Relaxed structures: amorphous Bi67Si33 oxide

A learned potential made each cell by melting and quenching, and DFT then relaxed it at 0 K.

A cell of the glass, with its volume free (24 Bi, 60 O and 12 Si atoms), relaxed in r2SCAN+rVV10:
96
Lattice="11.5138 0 0 0 11.5138 0 0 0 11.5138" pbc="T T T"
Bi 6.36 1.224 0.095
O 5.668 3.237 0.052
O 7.799 6.35 0.067
O 2.064 10.833 0.163
O 0.481 7.978 0.266
O 9.516 8.678 0.337
O 4.424 0.3 0.434
Bi 11.463 10.04 0.5
O 8.664 11.47 0.481
O 11.068 1.5 0.748
O 8.865 2.884 0.677
Si 4.786 4.242 0.951
O 5.455 8.582 1.135
Bi 7.843 9.443 1.294
Si 3.156 11.25 1.294
Bi 1.333 2.719 1.438
O 10.044 5.739 1.535
O 3.138 7.304 1.65
O 5.582 5.464 1.667
Bi 7.907 5.346 1.929
O 3.815 3.525 2.046
O 6.815 1.274 2.141
O 1.488 5.213 2.093
Si 4.211 8.465 2.134
Bi 8.996 1.196 2.195
O 2.56 0.922 2.262
O 3.497 9.947 2.252
O 7.926 7.454 2.713
O 9.296 10.26 2.783
Bi 11.476 6.402 3.028
O 0.109 2.39 3.212
Bi 3.288 5.649 3.293
O 0.306 9.553 3.459
O 4.554 7.902 3.636
Bi 3.908 2.071 3.873
Si 10.291 9.767 3.968
O 2.235 3.456 4.294
Si 8.322 7.582 4.294
O 11.304 4.729 4.429
Si 0.59 3.282 4.476
O 1.857 6.949 4.549
O 9.822 8.255 4.475
O 5.014 3.855 4.704
Bi 2.041 9.107 4.71
O 8.455 6.039 4.776
O 7.339 8.605 5.063
O 10.142 10.81 5.179
O 4.677 10.144 5.335
O 2.902 0.612 5.447
Bi 5.325 8.152 5.679
O 0.168 2.654 5.92
Si 5.108 4.266 6.24
Bi 9.445 4.742 6.154
Si 4.083 11.339 6.258
Bi 0.488 0.494 6.41
O 5.337 0.883 6.411
O 5.991 5.649 6.414
Bi 8.257 11.376 6.388
O 0.966 9.38 6.547
O 10.796 6.174 6.791
O 3.682 4.485 6.976
Bi 1.841 5.938 7.033
O 5.956 3.239 7.202
O 3.203 7.636 7.163
Bi 10.626 8.214 7.407
O 10.014 0.385 7.493
Si 5.913 1.688 7.721
O 3.611 10.782 7.691
O 8.232 5.305 7.845
O 6.813 7.584 7.847
Si 6.762 5.927 7.861
O 8.016 9.897 7.896
O 7.404 1.168 8.005
O 1.337 1.202 8.278
O 0.726 7.419 8.576
Bi 2.341 8.908 8.642
Si 7.691 8.594 8.81
O 4.886 1.608 8.98
Bi 0.626 3.209 9.093
O 2.079 5.019 9.058
O 5.813 5.544 9.108
O 9.132 7.905 9.122
Bi 4.084 4.023 9.332
Bi 2.952 0.536 9.631
Bi 9.399 11.496 9.583
O 10.078 2.029 9.853
O 11.217 10.427 9.919
O 3.399 7.726 10.206
O 6.854 8.868 10.17
O 2.299 2.544 10.32
Bi 9.94 6.766 11.033
Bi 5.636 7.126 10.975
O 11.31 3.85 11.122
O 3.863 5.015 11.338
Bi 2.018 6.492 11.299
Si 10.245 2.622 11.368

A cell of the glass, with its volume free (26 Bi, 65 O and 13 Si atoms), relaxed in r2SCAN+rVV10:
104
Lattice="11.7147 0 0 0 11.7147 0 0 0 11.7147" pbc="T T T"
Si 3.432 4.731 0.422
Si 5.838 2.948 0.541
O 3.563 10.375 0.642
O 10.797 2.464 0.838
O 7.651 11.372 0.778
Si 3.606 8.803 1.043
Si 10.572 4.053 1.168
O 5.43 1.538 1.259
O 8.58 8.28 1.264
O 1.134 11.544 1.282
Bi 9.736 0.541 1.445
O 2.351 3.998 1.387
O 9.019 4.426 1.363
O 4.108 5.847 1.379
O 6.251 4.011 1.719
Bi 3.176 0.696 1.751
Bi 6.033 6.617 1.854
O 2.225 8.483 1.872
O 4.897 8.485 1.962
Bi 0.995 6.629 2.079
O 8.253 1.759 2.418
O 11.424 4.453 2.512
Bi 6.576 0.302 2.661
Bi 0.216 10.416 3.045
O 8.795 10.811 3.138
Bi 7.843 3.72 3.239
O 11.518 7.897 3.22
Bi 8.969 8.731 3.278
O 10.935 0.815 3.37
O 2.205 2.016 3.422
O 4.303 0.005 3.485
Bi 3.439 3.96 3.451
O 2.387 6.155 3.706
O 6.984 8.049 3.735
Bi 0.142 2.855 4.04
O 2.04 10.523 4
O 6.311 2.191 4.146
O 5.676 5.851 4.11
Bi 3.387 8.686 4.209
O 9.48 2.923 4.822
O 1.837 4.189 4.919
Si 6.367 7.071 4.906
Bi 3.081 0.337 5.254
Bi 9.445 0.826 5.251
Si 1.766 5.968 5.31
O 11.214 10.189 5.336
O 1.849 7.757 5.463
Si 5.641 2.366 5.644
O 4.132 3.059 5.571
O 0.16 5.849 5.591
Bi 10.988 7.789 5.733
O 5.313 8.018 5.724
O 3.866 10.123 5.862
O 7.552 6.57 5.968
Bi 6.136 10.203 5.987
O 11.482 0.955 6.121
O 5.337 0.896 6.278
O 6.562 3.502 6.375
O 8.051 9.101 6.418
O 2.77 5.67 6.626
Si 11.678 11.086 6.646
Bi 8.575 3.826 7.106
O 1.518 10.856 7.077
Bi 2.567 3.603 7.155
Si 8.017 7.679 7.177
O 8.745 1.731 7.277
O 0.263 8.39 7.498
O 9.521 7.237 7.63
Bi 2.405 8.855 7.577
Bi 5.388 5.393 7.665
O 10.608 10.943 7.875
O 5.798 10.282 8.017
O 6.907 7.491 8.339
O 4.178 3.847 8.427
O 7.133 4.588 8.676
Bi 10.163 1.023 8.974
Bi 4.578 0.215 9.077
O 11.464 5.75 9.052
O 4.24 6.888 9.126
Bi 10.931 7.745 9.322
O 3.4 10.166 9.288
O 0.452 3.263 9.566
O 1.728 7.726 9.622
Bi 5.649 8.694 9.644
O 9.607 3.881 9.655
Si 11.126 4.466 9.942
O 8.637 0.169 10.131
Si 3.01 6.964 10.215
O 0.084 0.429 10.492
O 5.954 11.18 10.512
O 2.817 0.735 10.61
Bi 7.887 4.742 10.694
O 9.191 7.051 10.674
O 7.878 9.433 10.654
O 2.702 5.51 10.889
Bi 1.74 10.617 10.899
Si 7.521 11.057 10.917
O 6.982 2.806 11.136
Bi 1.105 2.11 11.296
O 6.672 7.263 11.389
O 3.647 7.962 11.364
Si 8.149 7.995 11.451
O 4.483 3.616 11.576
O 11.213 4.822 11.566

A cell of the glass, with its volume free (26 Bi, 65 O and 13 Si atoms), relaxed in r2SCAN+rVV10:
104
Lattice="11.7842 0 0 0 11.7842 0 0 0 11.7842" pbc="T T T"
O 3.145 2.265 0.012
O 7.721 5.027 0.348
Bi 10.563 1.9 0.414
Bi 7.25 7.964 0.47
Si 9.245 5.498 0.613
O 6.664 0.194 0.699
Si 6.825 1.772 0.991
Bi 5.663 5.013 1.013
O 8.421 2.066 1.237
O 2.795 10.618 1.196
O 10.057 4.301 1.42
Bi 2.006 3.089 1.492
O 2.543 5.372 1.516
O 9.233 6.839 1.572
Bi 8.842 10.814 1.613
O 0.809 1.043 1.667
Bi 5.047 10.446 1.749
O 0.588 7.18 1.972
O 4.397 8.304 2.073
O 7.115 9.502 2.058
O 10.464 9.506 2.122
O 6.511 6.482 2.293
O 6.11 2.226 2.399
Bi 0.983 10.924 2.529
Si 1.665 6.174 2.62
O 3.472 2.635 3.014
Bi 8.839 3.598 3.052
Bi 10.494 7.687 3.118
Si 5.012 2.626 3.56
O 0.915 5.071 3.613
O 2.678 6.984 3.644
Si 3.972 7.977 3.59
O 10.087 2.056 3.688
O 5.379 4.139 4.053
O 2.364 11.709 4.074
O 8.442 11.766 4.06
O 10.053 5.02 4.175
O 8.218 8.013 4.241
O 3.62 9.437 4.194
Bi 6.956 6.234 4.332
O 11.175 11.609 4.349
Si 9.806 0.726 4.608
O 5.056 7.276 4.595
O 5.223 1.473 4.693
Si 11.539 4.962 4.815
Bi 1.554 2.135 4.929
Bi 6.671 11.036 5.032
Si 2.857 10.556 5.116
Bi 3.833 5.178 5.464
O 0.128 3.617 5.647
O 10.196 8.957 5.612
Si 8.692 8.436 5.761
O 1.589 9.857 5.85
O 11.742 6.172 5.893
O 3.159 3.086 6.056
O 9.728 0.822 6.222
O 3.985 11.073 6.158
O 7.606 9.551 6.345
Bi 11.377 10.68 6.366
O 5.717 5.556 6.524
O 1.079 0.876 6.61
O 6.808 0.521 6.66
O 8.397 7.156 6.718
Bi 4.759 1.474 6.819
O 6.183 3.098 7.351
O 3.066 6.116 7.398
Bi 0.8 5.194 7.602
Si 6.136 4.633 7.819
Bi 6.275 8.143 7.87
Bi 8.252 1.499 7.999
Si 1.165 0.813 8.245
Bi 3.203 9.877 8.233
O 10.735 4.167 8.427
O 7.528 5.013 8.511
O 5.353 10.052 8.482
O 2.698 0.34 8.637
Bi 9.143 6.359 8.739
O 0.151 11.443 8.753
O 0.809 2.272 8.876
O 4.906 4.927 8.899
Si 3.7 6.062 8.907
O 0.087 6.696 8.977
O 8.668 11.404 9.008
O 4.27 7.585 9.223
O 6.44 1.186 9.277
O 7.698 7.986 9.402
Si 11.328 3.136 9.513
O 2.612 5.692 10.037
O 10.167 2.158 10.084
Bi 10.145 10.35 10.06
Bi 4.697 2.25 10.193
Bi 6.504 10.997 10.183
O 2.704 9.732 10.299
O 4.478 0.204 10.824
O 0.256 3.882 10.81
Bi 0.52 6.039 10.942
O 9.968 5.898 11
Bi 2.374 11.71 11.174
O 5.373 6.607 11.503
Bi 3.671 7.959 11.479
O 8.544 9.791 11.496
O 6.17 2.736 11.644
O 5.34 9.364 11.684
O 10.569 11.598 11.708

A cell of the glass, with its volume free (24 Bi, 60 O and 12 Si atoms), relaxed in r2SCAN+rVV10:
96
Lattice="11.7596 0 0 0 11.7596 0 0 0 11.7596" pbc="T T T"
O 6.128 6.641 0.248
O 10.596 0.765 0.345
Bi 4.201 5.631 0.258
O 6.299 3.912 0.821
O 3.826 1.102 0.866
Si 7.257 2.59 0.899
Bi 2.762 8.732 0.851
O 4.679 9.606 0.978
Bi 9.399 10.85 1.029
O 10.526 5.501 1.069
Bi 7.833 5.468 1.168
Bi 10.8 3.434 1.336
O 8.677 3.282 1.359
O 7.631 9.02 1.571
Bi 5.367 11.693 1.806
O 3.394 6.854 1.914
O 6.893 1.464 1.967
Bi 0.489 10.167 2.843
Si 8.247 8.604 3.038
O 9.818 9.117 3.07
O 2.552 10.744 3.072
O 8.258 7.004 3.283
O 10.507 3.909 3.431
O 1.062 8.33 3.611
Bi 11.089 6.665 3.75
O 5.383 5.982 3.914
O 4.851 11.665 3.942
Bi 3.543 6.969 4.081
O 7.874 4.267 4.325
O 7.48 9.336 4.313
Si 3.635 10.621 4.262
O 1.087 5.686 4.535
O 4.226 9.119 4.486
Si 9.457 4.049 4.658
O 0.17 10.734 4.818
Bi 7.117 6.119 5.106
O 9.938 5.47 5.363
O 9.706 2.74 5.61
O 11.022 7.916 5.605
Bi 9.713 9.929 5.614
O 3.022 11.067 5.744
Bi 0.191 1.916 5.944
Bi 6.317 10.315 5.881
O 3.095 5.151 6.008
Si 1.456 5.242 6.052
Bi 1.008 9.121 6.088
Bi 4.427 3.469 6.278
O 8.148 11.364 6.486
O 0.777 3.853 6.568
O 5.968 4.826 6.701
O 2.088 1.452 7.049
Si 2.977 0.128 7.156
O 0.996 6.358 7.172
O 8.976 8.479 7.217
O 6.339 8.654 7.237
O 11.235 10.12 7.195
Bi 8.702 1.714 7.351
Bi 10.49 6.56 7.462
O 4.523 0.464 7.603
O 10.854 1.496 7.681
O 6.206 2.457 7.986
O 7.664 6.418 7.995
Si 7.61 8.047 8.066
O 2.367 10.814 8.224
O 3.873 3.469 8.279
O 8.653 3.852 8.63
Si 5.432 1.249 8.736
Bi 6.59 4.681 8.769
O 11.247 8.01 9.097
O 6.633 0.229 9.207
Bi 2.04 3.787 9.184
Bi 10.083 9.819 9.19
Bi 2.174 7.482 9.545
O 9.148 0.733 9.557
O 10.69 5.433 9.573
O 7.851 8.578 9.569
O 0.167 11.008 9.736
Si 1.773 10.9 9.762
O 2.961 5.497 9.925
Si 9.463 4.421 9.965
O 4.622 1.499 10.101
Bi 11.203 1.377 10.168
Si 7.728 0.572 10.375
O 2.257 0.505 10.494
O 2.317 9.605 10.516
O 10.154 3.24 10.814
O 8.326 5.249 10.787
Si 3.374 1.527 11.149
O 7.365 1.961 11.132
O 2.663 2.98 11.095
O 3.814 7.593 11.077
Bi 10.729 7.089 11.196
O 1.089 7.154 11.345
O 7.725 11.095 11.412
Bi 6.324 8.748 11.526
O 10.273 9.479 11.482

A cell of the glass, with its volume free (24 Bi, 60 O and 12 Si atoms), relaxed in r2SCAN+rVV10:
96
Lattice="11.5889 0 0 0 11.5889 0 0 0 11.5889" pbc="T T T"
O 3.566 4.736 0.119
Bi 1.506 5.515 0.074
O 11.139 10.168 0.172
Si 9.761 7.036 0.342
O 4.204 9.456 0.317
Bi 4.159 0.015 0.375
O 11.367 7.263 0.482
O 1.857 11.427 0.57
O 2.569 7.31 0.67
O 6.208 3.064 0.857
Bi 6.62 9.5 0.89
O 8.573 10.547 1.05
Bi 7.632 5.089 1.243
Bi 0.327 1.079 1.474
O 1.3 3.13 1.51
O 8.977 3.429 1.513
Bi 7.588 1.526 1.633
Bi 4.183 3.388 1.6
Bi 0.715 8.955 1.602
O 9.032 6.717 1.757
O 5.876 10.851 2.319
O 0.735 5.41 2.685
O 5.236 4.824 2.858
O 11.267 10.621 2.898
Si 1.286 3.869 2.981
O 9.66 1.164 3.147
O 4.675 8.321 3.068
O 11.278 7.847 3.275
O 2.796 3.938 3.517
O 7.678 5.125 3.487
O 3.222 11.251 3.482
O 6.729 2.648 3.75
Si 0.075 6.365 3.847
Si 6.376 4.214 3.857
Si 10.288 11.439 3.893
O 0.266 3.126 3.992
Bi 9.679 3.353 4.025
Bi 4.933 10.157 4.134
Bi 3.912 6.773 4.245
O 10.318 5.677 4.454
Bi 2.781 1.43 4.599
O 9.171 10.466 4.576
Bi 8.801 7.322 4.662
O 1.144 6.678 5.023
O 11.25 0.441 5.082
O 5.967 4.426 5.447
Bi 0.607 8.907 5.446
O 6.987 0.037 5.522
O 5.669 6.952 5.525
O 3.197 8.438 5.521
O 4.556 1.42 5.682
Si 8.118 10.525 5.85
O 7.394 9.052 5.862
O 9.303 2.687 6.096
O 10.258 8.178 6.092
Bi 6.538 2.01 6.209
O 8.036 6.032 6.25
Si 6.41 5.744 6.332
O 1.954 0.602 6.391
Si 0.345 0.409 6.559
Si 3.002 8.09 7.134
O 0.157 10.53 7.197
O 8.846 10.774 7.274
O 3.442 6.538 7.419
O 1.361 8.087 7.37
O 11.369 1.634 7.46
Si 10.125 2.703 7.491
Bi 0.726 5.822 7.622
Bi 6.237 8.464 7.712
O 10.671 4.175 7.935
O 6.104 5.584 7.9
O 3.828 9.192 7.937
Bi 4.287 11.53 7.919
O 5.799 1.514 8.249
Bi 10.057 9.171 8.231
O 6.142 10.439 8.4
O 10.739 6.802 8.607
O 8.211 7.943 8.577
O 9.135 2.268 8.727
Bi 8.857 5.846 8.664
Bi 4.11 5.558 9.248
Bi 7.552 0.388 9.394
O 1.868 5.606 9.508
O 3.36 0.141 9.925
O 9.304 10.615 9.982
Bi 1.233 11.001 10.119
O 4.313 7.445 10.204
O 2.002 9.047 10.48
Bi 9.901 2.908 10.717
O 11.398 1.42 11.04
O 9.266 5.8 10.959
O 8.39 1.58 11.209
Si 3.289 8.307 11.15
O 6.251 11.204 11.21
O 9.167 8.418 11.299
Si 9.54 10.011 11.458
